Relaxed crystal structures

SrNd2BeO5 (Pna21), relaxed in r2SCAN:
{"group": "Pna2_1", "cell": {"a": 9.564, "b": 6.564, "c": 7.274}, "sites": [["Sr", "4a", 0.1748, 0.0825, 0], ["Nd", "4a", 0.024, 0.5969, 0.2338], ["Nd", "4a", 0.1716, 0.0741, 0.4532], ["Be", "4a", 0.1015, 0.8082, 0.7314], ["O", "4a", 0.0114, 0.0206, 0.73], ["O", "4a", 0.068, 0.6963, 0.5399], ["O", "4a", 0.069, 0.6873, 0.921], ["O", "4a", 0.2241, 0.3354, 0.7341], ["O", "4a", 0.2261, 0.3639, 0.2311]]}
